Relaxed point defects in NbSb3O8 (P1)

Each is one defect in a periodic cell, named by the atoms that it adds and removes. Nearby atoms may have rearranged, and its site needn't be the most stable one. Unless it was free, the lattice is the bulk crystal's, which may come from another functional.

Zr in place of one Nb atom (Nb15O128Sb48Zr, charge +1, atomic moments summing to 1.6 μB), loosely relaxed in r2SCAN:
192
Lattice="0.0188 -11.0179 -0.0069 9.7878 5.5059 0.0039 -0.0029 -0.0306 23.7353" pbc="T T T"
Nb 0.012 -5.518 0.026
Nb 4.913 -5.52 0.01
Nb 0.006 -0.011 0.04
O 1.021 -7.066 0.512
O 5.922 -7.069 0.516
O 1.021 -1.559 0.522
O 5.908 -1.562 0.497
O 1.461 -9.79 0.572
O 1.459 -4.29 0.564
O 6.359 -4.289 0.56
O 6.351 1.217 0.579
O 3.227 -7.957 1.785
O 4.106 -5.208 1.806
O 8.999 -5.212 1.82
O 3.228 -2.451 1.784
O 8.117 -2.448 1.786
O 4.102 0.299 1.804
O 8.987 0.296 1.815
O 8.107 3.058 1.804
Sb 4.651 -3.307 2.943
Sb 9.54 -3.303 2.947
Sb 4.636 2.195 2.932
Sb 2.664 -6.059 2.964
Sb 7.55 -6.057 2.977
Sb 2.661 -0.55 2.954
Sb 7.541 -0.547 2.972
Sb 9.535 2.206 2.961
O 4.061 -7.055 4.027
O 3.257 -4.297 4.036
O 8.151 -4.299 4.043
O 4.055 -1.547 4.028
O 8.941 -1.547 4.032
O 3.247 1.209 4.037
O 8.144 1.207 4.047
O 8.934 3.961 4.041
O 0.933 -8.626 5.222
O 1.498 -5.882 5.234
O 6.402 -5.887 5.238
O 0.922 -3.118 5.224
O 5.821 -3.121 5.232
O 1.49 -0.374 5.241
O 6.393 -0.376 5.245
O 5.817 2.39 5.234
Nb 2.387 -9.607 5.918
Nb 4.918 -6.856 5.934
Nb 0.019 -6.85 5.934
Nb 2.377 -4.096 5.924
Nb 7.273 -4.099 5.933
Nb 0.014 -1.34 5.943
Nb 4.91 -1.344 5.94
Nb 7.265 1.411 5.94
O 3.48 -8.218 6.516
O 3.852 -5.453 6.517
O 8.751 -5.455 6.524
O 3.469 -2.707 6.518
O 8.369 -2.71 6.522
O 3.844 0.057 6.521
O 8.743 0.055 6.528
O 8.365 2.798 6.53
O 1.606 -10.029 7.747
O 0.822 -7.272 7.751
O 5.719 -7.275 7.76
O 1.592 -4.513 7.752
O 6.493 -4.521 7.758
O 0.821 -1.763 7.759
O 5.707 -1.76 7.763
O 6.486 0.993 7.767
Sb 0.201 -9.111 8.897
Sb 7.117 -6.351 8.911
Sb 2.221 -6.344 8.899
Sb 0.198 -3.589 8.912
Sb 5.089 -3.599 8.911
Sb 2.218 -0.836 8.912
Sb 7.115 -0.841 8.916
Sb 5.084 1.91 8.925
O 1.66 -8.167 9.968
O 0.77 -5.402 9.983
O 5.669 -5.407 9.988
O 6.543 -2.654 9.986
O 1.655 -2.648 9.989
O 0.76 0.098 9.984
O 5.679 0.111 10.011
O 6.523 2.864 10.012
O 3.428 -6.667 11.166
O 3.908 -3.902 11.175
O 8.809 -3.91 11.174
O 8.31 -1.153 11.172
O 3.412 -1.136 11.21
O 3.909 1.601 11.191
O 8.781 1.609 11.204
O 8.289 4.367 11.208
Sb 2.444 -8.268 11.838
Sb 4.886 -5.505 11.868
Sb 9.79 -5.51 11.865
Sb 2.439 -2.754 11.871
Sb 7.338 -2.76 11.859
Sb 4.888 0.008 11.89
Sb 9.776 0 11.867
Sb 7.316 2.769 11.894
O 1.458 -9.825 12.48
O 0.996 -7.07 12.482
O 5.881 -7.057 12.537
O 1.443 -4.315 12.494
O 6.345 -4.315 12.493
O 0.972 -1.562 12.501
O 5.89 -1.551 12.503
O 6.316 1.22 12.558
O 3.219 -7.996 13.659
O 4.107 -5.226 13.667
O 9.032 -5.204 13.699
O 3.204 -2.475 13.683
O 8.13 -2.473 13.658
O 4.129 0.303 13.738
O 9.012 0.276 13.679
O 8.066 3.055 13.727
Sb 2.649 -6.083 14.779
Sb 4.695 -3.314 14.837
Sb 9.622 -3.287 14.803
Sb 2.63 -0.635 14.833
Sb 7.553 -0.622 14.792
Sb 9.572 2.183 14.826
Sb 7.611 -6.066 14.892
Sb 4.588 2.17 14.876
O 4.068 -7.105 15.794
O 8.196 -4.293 15.84
O 8.982 -1.585 15.847
O 3.259 -4.334 15.866
O 4.051 -1.587 15.881
O 3.216 1.166 15.887
O 8.172 1.156 15.856
O 8.986 3.931 15.867
O 5.859 2.348 16.83
O 6.468 -5.828 16.877
O 0.968 -8.623 17.009
O 0.971 -3.106 17.018
O 5.859 -3.105 17.04
O 6.373 -0.377 17.049
O 1.482 -5.857 17.065
O 1.482 -0.36 17.086
Sb 2.403 -4.232 17.743
Sb 7.307 -4.223 17.707
Sb 7.277 1.252 17.683
Zr 4.881 -6.951 17.808
Nb 4.869 -1.471 17.837
Nb 9.788 -1.467 17.82
Sb 2.371 1.276 17.77
Nb 9.779 4.028 17.858
O 8.767 -5.452 18.277
O 8.349 -2.724 18.342
O 3.858 0.067 18.316
O 8.748 0.057 18.286
O 8.307 2.785 18.297
O 3.44 -8.256 18.362
O 3.85 -5.371 18.358
O 3.416 -2.683 18.358
O 6.526 -4.589 19.503
O 6.524 0.973 19.511
O 1.633 -10.068 19.577
O 0.82 -7.281 19.579
O 5.789 -7.346 19.617
O 1.613 -4.534 19.568
O 0.799 -1.778 19.608
O 5.718 -1.789 19.591
Sb 2.243 -6.392 20.737
Sb 5.136 -3.713 20.715
Sb 5.139 1.871 20.686
Sb 0.227 -9.205 20.773
Sb 7.178 -6.442 20.784
Sb 0.202 -3.695 20.769
Sb 2.248 -0.909 20.786
Sb 7.146 -0.917 20.774
O 1.663 -8.206 21.809
O 0.805 -5.44 21.798
O 5.732 -5.449 21.789
O 1.645 -2.704 21.819
O 6.577 -2.721 21.79
O 0.811 0.067 21.817
O 5.726 0.068 21.795
O 6.574 2.797 21.83
O 3.411 -6.673 23.038
O 3.92 -3.927 23.003
O 8.826 -3.924 23.014
O 3.392 -1.166 23.023
O 8.295 -1.166 23.023
O 3.901 1.581 23.029
O 8.817 1.589 23.024
O 8.29 4.343 23.057
Sb 2.488 -8.297 23.677
Sb 2.487 -2.795 23.682
Sb 7.38 -2.793 23.678
Nb 4.909 -0.031 23.721
Sb 7.373 2.714 23.701

Zr in place of one Nb atom (Nb15O128Sb48Zr, atomic moments summing to 0.8 μB), loosely relaxed in r2SCAN:
192
Lattice="0.0188 -11.0179 -0.0069 9.7878 5.5059 0.0039 -0.0029 -0.0306 23.7353" pbc="T T T"
Nb 4.931 -5.523 0.013
Nb 4.877 0.004 0.021
Nb 9.783 0.029 0.002
O 5.903 -7.084 0.53
O 0.985 -7.013 0.548
O 6.375 -4.281 0.511
O 1.405 -4.175 0.577
O 5.874 -1.554 0.551
O 6.332 1.203 0.611
O 1.089 -1.521 0.704
O 1.644 -0.105 0.814
O 8.145 3.1 1.742
O 3.205 -7.96 1.828
O 4.103 -5.209 1.787
O 8.907 -5.13 1.828
O 3.304 -2.441 1.77
O 8.065 -2.408 1.823
O 4.087 0.317 1.825
O 8.984 0.337 1.816
Sb 9.496 -3.305 2.947
Sb 9.534 2.217 2.94
Sb 2.659 -6.045 2.971
Sb 7.546 -6.038 2.984
Sb 4.695 -3.308 2.982
Sb 2.661 -0.594 2.975
Sb 7.536 -0.513 2.98
Sb 4.623 2.203 2.975
O 4.056 -7.033 4.042
O 3.262 -4.277 4.035
O 4.144 -1.549 4.021
O 8.931 -1.527 4.04
O 8.13 1.249 4.043
O 8.937 3.983 4.037
O 8.141 -4.282 4.076
O 3.234 1.213 4.055
O 0.925 -8.621 5.222
O 1.507 -5.876 5.225
O 0.911 -3.113 5.24
O 5.797 2.392 5.247
O 6.399 -5.88 5.266
O 5.814 -3.137 5.251
O 1.485 -0.365 5.314
O 6.421 -0.377 5.253
Nb 2.379 -9.592 5.927
Nb 0.023 -6.834 5.935
Nb 2.373 -4.082 5.932
Nb 4.927 -1.333 5.95
Nb 7.257 1.422 5.942
Nb 4.915 -6.84 5.953
Nb 7.275 -4.089 5.97
Nb 9.785 4.167 5.951
O 3.465 -8.196 6.531
O 3.856 -5.428 6.526
O 8.747 -5.444 6.545
O 3.451 -2.673 6.502
O 8.362 -2.681 6.531
O 3.871 0.08 6.51
O 8.766 0.086 6.52
O 8.337 2.816 6.547
O 0.821 -7.27 7.747
O 1.601 -4.514 7.749
O 1.621 -10.022 7.762
O 5.709 -7.274 7.766
O 6.5 -4.52 7.78
O 0.794 -1.768 7.767
O 5.708 -1.773 7.762
O 6.488 0.985 7.76
Sb 0.204 -9.123 8.905
Sb 2.226 -6.364 8.904
Sb 7.127 -6.372 8.916
Sb 0.188 -3.612 8.905
Sb 5.079 -3.622 8.929
Sb 2.212 -0.857 8.903
Sb 7.116 -0.862 8.915
Sb 5.077 1.892 8.913
O 1.657 -8.175 9.973
O 0.77 -5.424 9.976
O 5.667 -5.427 9.986
O 1.646 -2.672 9.978
O 6.539 -2.672 9.984
O 0.761 0.086 9.982
O 5.661 0.082 9.983
O 6.533 2.835 9.986
O 3.423 -6.687 11.158
O 3.906 -3.933 11.162
O 8.798 -3.937 11.162
O 3.414 -1.181 11.159
O 8.309 -1.181 11.16
O 3.892 1.575 11.165
O 8.79 1.574 11.167
O 8.299 4.329 11.168
Sb 2.443 -8.287 11.85
Sb 4.885 -5.536 11.864
Sb 9.782 -5.535 11.859
Sb 2.435 -2.779 11.855
Sb 7.333 -2.781 11.859
Sb 4.874 -0.026 11.861
Sb 9.773 -0.026 11.861
Sb 7.324 2.727 11.863
O 1.445 -9.844 12.475
O 0.988 -7.089 12.477
O 5.887 -7.095 12.484
O 1.44 -4.338 12.478
O 6.339 -4.341 12.482
O 0.981 -1.581 12.481
O 5.879 -1.582 12.484
O 6.326 1.17 12.487
O 3.215 -8.005 13.651
O 4.11 -5.254 13.665
O 9.008 -5.258 13.666
O 3.211 -2.499 13.658
O 8.103 -2.499 13.659
O 4.1 0.255 13.664
O 8.999 0.256 13.665
O 8.098 3.01 13.665
Sb 2.651 -6.114 14.789
Sb 7.549 -6.122 14.798
Sb 4.692 -3.328 14.808
Sb 9.584 -3.339 14.795
Sb 2.643 -0.621 14.792
Sb 7.534 -0.607 14.788
Sb 4.676 2.171 14.788
Sb 9.575 2.173 14.805
O 4.078 -7.086 15.852
O 3.264 -4.32 15.87
O 8.157 -4.324 15.868
O 4.072 -1.58 15.864
O 8.962 -1.575 15.856
O 3.249 1.183 15.856
O 8.147 1.186 15.869
O 8.955 3.927 15.873
O 1.001 -8.578 17.031
O 1.482 -5.813 17.083
O 6.381 -5.829 17.103
O 0.998 -3.069 17.064
O 5.9 -3.072 17.059
O 1.477 -0.326 17.086
O 6.374 -0.319 17.086
O 5.885 2.436 17.06
Sb 2.426 -4.207 17.73
Sb 7.324 -4.215 17.732
Sb 2.411 1.294 17.704
Sb 7.309 1.292 17.73
Nb 4.882 -6.969 17.773
Nb 4.892 -1.454 17.801
Nb 9.781 -1.446 17.76
Nb 9.774 4.052 17.796
O 3.455 -8.211 18.333
O 3.862 -5.433 18.323
O 8.778 -5.43 18.309
O 3.863 0.082 18.308
O 8.759 0.077 18.312
O 3.467 -2.701 18.362
O 8.374 -2.709 18.364
O 8.346 2.802 18.37
O 1.666 -10.006 19.523
O 5.662 -7.303 19.586
O 0.836 -7.233 19.556
O 1.659 -4.483 19.572
O 6.576 -4.524 19.567
O 5.721 -1.755 19.591
O 0.794 -1.746 19.609
O 6.558 0.983 19.569
Sb 0.261 -9.094 20.644
Sb 7.111 -6.453 20.713
Sb 2.259 -6.338 20.719
Sb 5.152 -3.67 20.728
Sb 0.221 -3.625 20.73
Sb 7.146 -0.875 20.744
Sb 2.218 -0.843 20.749
Sb 5.084 1.8 20.707
O 1.678 -8.129 21.735
O 0.834 -5.39 21.808
O 5.721 -5.446 21.782
O 6.567 -2.681 21.82
O 5.722 0.073 21.806
O 0.828 0.172 21.783
O 6.467 2.79 21.812
O 1.598 -2.622 21.862
O 8.211 4.266 22.945
O 3.417 -6.671 23.049
O 3.91 -3.964 22.96
O 3.454 -1.211 22.978
O 3.92 1.565 22.982
O 8.766 1.596 22.994
O 8.882 -3.726 23.081
O 8.255 -1.08 23.073
Zr 9.581 -5.501 23.627
Sb 2.481 -8.266 23.656
Sb 2.552 -2.799 23.668
Sb 7.35 -2.717 23.704
Sb 7.317 2.685 23.675

Zr in place of one Nb atom (Nb31O256Sb96Zr, charge -1), relaxed in r2SCAN:
384
Lattice="-9.816 11.0209 0.0064 -14.6865 -5.5044 -0.0041 -0.0029 -0.0306 23.7353" pbc="T T T"
Nb -14.688 -5.481 0.027
Nb -19.599 0.027 0.006
Nb -14.694 0.022 0.005
Nb -9.797 0.022 0.009
Nb -4.903 0.022 0.021
Nb -19.599 5.532 0.002
Nb -14.704 5.534 0.009
Nb -9.808 5.534 0.014
O -13.676 -1.52 0.508
O -8.781 -1.523 0.514
O -18.583 3.987 0.512
O -13.687 3.989 0.523
O -8.793 3.987 0.524
O -3.9 3.985 0.515
O -13.701 9.497 0.53
O -8.798 9.492 0.524
O -13.241 -4.254 0.56
O -18.161 1.261 0.566
O -13.264 1.261 0.571
O -8.368 1.26 0.572
O -3.47 1.258 0.579
O -18.164 6.768 0.564
O -13.271 6.77 0.573
O -8.374 6.766 0.574
O -16.397 -2.413 1.808
O -11.472 -2.421 1.781
O -6.58 -2.434 1.79
O -15.514 0.324 1.798
O -10.607 0.319 1.812
O -5.72 0.314 1.815
O -0.808 0.297 1.811
O -21.274 3.074 1.787
O -16.383 3.082 1.786
O -11.487 3.078 1.794
O -6.591 3.075 1.792
O -20.396 5.828 1.792
O -15.514 5.829 1.81
O -10.621 5.826 1.814
O -5.72 5.823 1.811
O -11.504 8.583 1.801
Sb -10.041 -3.284 2.927
Sb -16.972 -0.528 2.939
Sb -14.966 2.211 2.943
Sb -10.063 2.215 2.947
Sb -5.17 2.207 2.945
Sb -14.97 7.727 2.944
Sb -14.931 -3.243 3.012
Sb -12.046 -0.534 2.972
Sb -7.163 -0.539 2.995
Sb -2.246 -0.526 2.97
Sb -19.858 2.216 2.95
Sb -21.843 4.998 2.968
Sb -16.956 4.976 2.969
Sb -12.06 4.973 2.974
Sb -7.161 4.973 2.969
Sb -10.077 7.727 2.954
O -15.578 -1.502 4.02
O -10.659 -1.535 4.04
O -5.748 -1.536 4.034
O -16.362 1.232 4.029
O -11.455 1.23 4.041
O -6.561 1.221 4.039
O -20.448 3.98 4.028
O -15.558 3.977 4.03
O -10.659 3.977 4.035
O -5.769 3.967 4.03
O -21.231 6.736 4.002
O -16.354 6.732 4.041
O -11.465 6.73 4.046
O -6.567 6.73 4.045
O -10.68 9.476 4.044
O -1.65 1.228 4.051
O -13.865 -3.068 5.131
O -8.867 -3.109 5.217
O -18.13 -0.376 5.223
O -13.196 -0.351 5.242
O -8.293 -0.379 5.237
O -3.405 -0.374 5.236
O -18.687 2.376 5.244
O -13.788 2.396 5.231
O -8.904 2.388 5.245
O -3.993 2.378 5.235
O -23.022 5.114 5.21
O -18.103 5.141 5.23
O -13.217 5.137 5.239
O -8.315 5.135 5.234
O -13.798 7.897 5.238
O -8.915 7.881 5.252
Zr -12.315 -4.084 5.929
Nb -14.652 -1.368 5.925
Nb -4.879 -1.339 5.942
Nb -17.215 1.395 5.929
Nb -12.329 1.43 5.938
Nb -7.457 1.382 5.93
Nb -2.528 1.421 5.944
Nb -19.582 4.172 5.938
Nb -14.697 4.171 5.942
Nb -9.79 4.172 5.947
Nb -4.91 4.153 5.943
Nb -17.239 6.935 5.929
Nb -12.339 6.928 5.94
Nb -7.441 6.922 5.941
Nb -9.796 9.68 5.945
Nb -9.827 -1.354 5.976
O -16.155 -2.683 6.539
O -15.772 0.035 6.495
O -10.819 0.118 6.52
O -5.945 0.059 6.528
O -1.053 0.062 6.518
O -21.043 2.817 6.51
O -16.136 2.803 6.516
O -11.259 2.841 6.526
O -6.346 2.788 6.502
O -15.764 5.571 6.522
O -10.858 5.579 6.521
O -5.977 5.559 6.527
O -16.14 8.317 6.525
O -11.262 8.325 6.528
O -11.168 -2.625 6.626
O -20.629 5.562 6.551
O -13.86 -1.788 7.735
O -13.13 -4.549 7.813
O -8.938 -1.751 7.767
O -18.003 0.981 7.76
O -13.113 0.987 7.751
O -8.201 0.992 7.773
O -3.312 0.978 7.765
O -18.782 3.735 7.756
O -13.901 3.746 7.76
O -8.998 3.745 7.763
O -4.108 3.737 7.763
O -18.021 6.507 7.752
O -13.12 6.496 7.763
O -8.216 6.496 7.768
O -9.008 9.247 7.766
O -13.901 9.251 7.768
Sb -14.517 -3.624 8.939
Sb -9.595 -3.575 8.89
Sb -17.381 -0.854 8.9
Sb -12.478 -0.866 8.908
Sb -2.684 -0.856 8.918
Sb -7.554 -0.838 8.93
Sb -19.408 1.901 8.907
Sb -14.517 1.892 8.913
Sb -9.615 1.892 8.92
Sb -4.719 1.893 8.915
Sb -22.301 4.695 8.901
Sb -17.4 4.666 8.917
Sb -12.493 4.653 8.913
Sb -7.592 4.655 8.918
Sb -14.524 7.406 8.92
Sb -9.62 7.412 8.925
O -13.056 -2.662 9.992
O -8.127 -2.661 9.982
O -18.831 0.09 9.985
O -13.94 0.081 9.978
O -9.031 0.087 9.993
O -4.136 0.084 9.993
O -17.957 2.845 9.985
O -13.06 2.839 9.983
O -8.164 2.842 9.99
O -3.266 2.837 9.988
O -23.761 5.593 10.016
O -18.849 5.609 9.985
O -13.941 5.598 9.992
O -9.046 5.593 9.994
O -8.181 8.35 10
O -13.072 8.351 9.995
O -15.7 -3.931 11.19
O -10.802 -3.927 11.177
O -16.18 -1.175 11.169
O -11.281 -1.176 11.176
O -6.38 -1.175 11.181
O -20.605 1.583 11.173
O -15.704 1.58 11.17
O -10.804 1.578 11.175
O -5.91 1.575 11.176
O -21.091 4.34 11.186
O -16.186 4.334 11.172
O -11.29 4.332 11.172
O -6.392 4.331 11.173
O -15.71 7.089 11.18
O -10.818 7.086 11.182
O -11.305 9.841 11.189
Sb -12.263 -2.775 11.871
Sb -14.722 -0.02 11.866
Sb -9.822 -0.021 11.873
Sb -4.922 -0.02 11.877
Sb -17.17 2.737 11.864
Sb -12.269 2.734 11.865
Sb -7.372 2.733 11.87
Sb -2.477 2.734 11.87
Sb -19.631 5.496 11.868
Sb -14.73 5.489 11.874
Sb -9.831 5.489 11.875
Sb -4.934 5.49 11.87
Sb -17.176 8.244 11.873
Sb -12.282 8.242 11.877
Sb -7.385 8.244 11.869
Sb -9.846 10.994 11.895
O -13.267 -4.327 12.502
O -13.713 -1.572 12.493
O -8.813 -1.577 12.491
O -18.17 1.182 12.49
O -13.27 1.177 12.484
O -8.373 1.178 12.496
O -3.477 1.18 12.499
O -18.617 3.941 12.489
O -13.721 3.933 12.49
O -8.824 3.932 12.494
O -3.927 3.935 12.493
O -18.178 6.69 12.494
O -13.281 6.686 12.499
O -8.381 6.686 12.499
O -13.734 9.442 12.503
O -8.836 9.439 12.514
O -16.391 -2.491 13.672
O -11.49 -2.493 13.675
O -15.494 0.261 13.674
O -10.595 0.259 13.679
O -5.696 0.258 13.682
O -0.801 0.253 13.693
O -21.297 3.015 13.673
O -16.396 3.015 13.67
O -11.498 3.012 13.671
O -6.598 3.013 13.674
O -20.396 5.771 13.683
O -15.502 5.767 13.681
O -10.604 5.766 13.682
O -5.705 5.766 13.679
O -16.406 8.523 13.679
O -11.511 8.521 13.683
Sb -14.912 -3.327 14.818
Sb -10.009 -3.332 14.814
Sb -16.952 -0.605 14.807
Sb -12.053 -0.609 14.81
Sb -7.153 -0.609 14.812
Sb -2.261 -0.613 14.82
Sb -19.817 2.182 14.813
Sb -14.917 2.18 14.814
Sb -10.019 2.179 14.816
Sb -5.12 2.18 14.82
Sb -21.857 4.904 14.806
Sb -16.961 4.901 14.809
Sb -12.062 4.901 14.812
Sb -7.162 4.9 14.812
Sb -14.926 7.69 14.821
Sb -10.028 7.689 14.822
O -15.529 -1.571 15.879
O -10.628 -1.574 15.879
O -5.729 -1.577 15.879
O -16.34 1.191 15.883
O -11.442 1.19 15.884
O -6.544 1.189 15.886
O -1.649 1.187 15.89
O -20.435 3.937 15.879
O -15.536 3.935 15.878
O -10.639 3.933 15.881
O -5.739 3.933 15.883
O -21.25 6.701 15.888
O -16.35 6.699 15.885
O -11.451 6.697 15.888
O -6.553 6.696 15.887
O -10.65 9.441 15.889
O -13.693 -3.061 17.069
O -8.792 -3.062 17.068
O -18.125 -0.307 17.105
O -13.225 -0.308 17.105
O -8.327 -0.308 17.105
O -3.428 -0.31 17.109
O -18.6 2.449 17.069
O -13.701 2.447 17.069
O -8.803 2.446 17.072
O -3.907 2.443 17.077
O -23.035 5.205 17.11
O -18.134 5.203 17.105
O -13.234 5.202 17.108
O -8.337 5.2 17.109
O -13.71 7.957 17.076
O -8.813 7.955 17.076
Sb -12.273 -4.208 17.742
Sb -17.18 1.302 17.744
Sb -12.281 1.3 17.744
Sb -7.382 1.3 17.747
Sb -17.188 6.81 17.745
Sb -12.29 6.809 17.749
Sb -7.392 6.808 17.749
Nb -9.807 -1.45 17.805
Nb -4.908 -1.452 17.81
Nb -14.706 -1.448 17.807
Sb -2.485 1.298 17.752
Nb -19.615 4.062 17.805
Nb -14.714 4.059 17.806
Nb -9.816 4.058 17.809
Nb -4.917 4.058 17.813
Nb -9.826 9.569 17.816
O -15.734 0.085 18.332
O -10.835 0.082 18.332
O -5.938 0.079 18.333
O -1.04 0.079 18.337
O -20.642 5.594 18.334
O -15.743 5.591 18.331
O -10.846 5.589 18.336
O -5.947 5.59 18.337
O -16.128 -2.699 18.378
O -11.227 -2.702 18.376
O -21.034 2.81 18.377
O -16.135 2.809 18.377
O -11.237 2.807 18.379
O -6.34 2.807 18.381
O -16.144 8.316 18.381
O -11.247 8.315 18.385
O -13.034 -4.501 19.575
O -13.886 -1.746 19.602
O -8.984 -1.747 19.602
O -17.94 1.009 19.577
O -13.041 1.009 19.578
O -8.144 1.007 19.58
O -3.246 1.005 19.585
O -18.791 3.762 19.601
O -13.893 3.763 19.604
O -8.997 3.76 19.607
O -4.098 3.758 19.611
O -17.947 6.518 19.578
O -13.051 6.516 19.583
O -8.153 6.515 19.583
O -13.904 9.272 19.614
O -9.006 9.268 19.612
Sb -14.467 -3.645 20.733
Sb -19.372 1.872 20.726
Sb -14.476 1.871 20.729
Sb -9.577 1.869 20.73
Sb -4.677 1.868 20.74
Sb -19.381 7.381 20.731
Sb -14.484 7.381 20.735
Sb -9.586 7.38 20.735
Sb -17.354 -0.867 20.764
Sb -12.455 -0.864 20.754
Sb -7.556 -0.864 20.758
Sb -2.658 -0.865 20.767
Sb -22.265 4.65 20.767
Sb -17.36 4.646 20.75
Sb -12.465 4.645 20.759
Sb -7.568 4.645 20.762
O -13.042 -2.664 21.813
O -8.143 -2.665 21.814
O -18.787 0.105 21.8
O -13.886 0.105 21.799
O -8.986 0.104 21.803
O -4.089 0.102 21.81
O -17.949 2.846 21.813
O -13.056 2.846 21.819
O -8.159 2.843 21.821
O -3.255 2.841 21.828
O -23.698 5.616 21.804
O -18.789 5.614 21.795
O -13.893 5.614 21.805
O -8.998 5.611 21.807
O -13.065 8.355 21.826
O -8.165 8.351 21.824
O -15.692 -3.896 23.023
O -10.786 -3.897 23.002
O -16.194 -1.14 23.041
O -11.291 -1.141 23.032
O -6.395 -1.142 23.037
O -20.604 1.61 23.01
O -15.699 1.611 23.007
O -10.804 1.609 23.017
O -5.907 1.608 23.021
O -21.097 4.367 23.035
O -16.196 4.367 23.037
O -11.303 4.366 23.042
O -6.409 4.366 23.04
O -15.705 7.123 23.017
O -10.814 7.118 23.022
O -11.312 9.876 23.044
Sb -17.118 -2.757 23.7
Sb -12.217 -2.761 23.678
Sb -7.32 -2.76 23.683
Sb -17.127 2.749 23.68
Sb -12.232 2.75 23.687
Sb -7.336 2.748 23.688
Sb -22.027 2.753 23.688
Sb -12.241 8.262 23.693
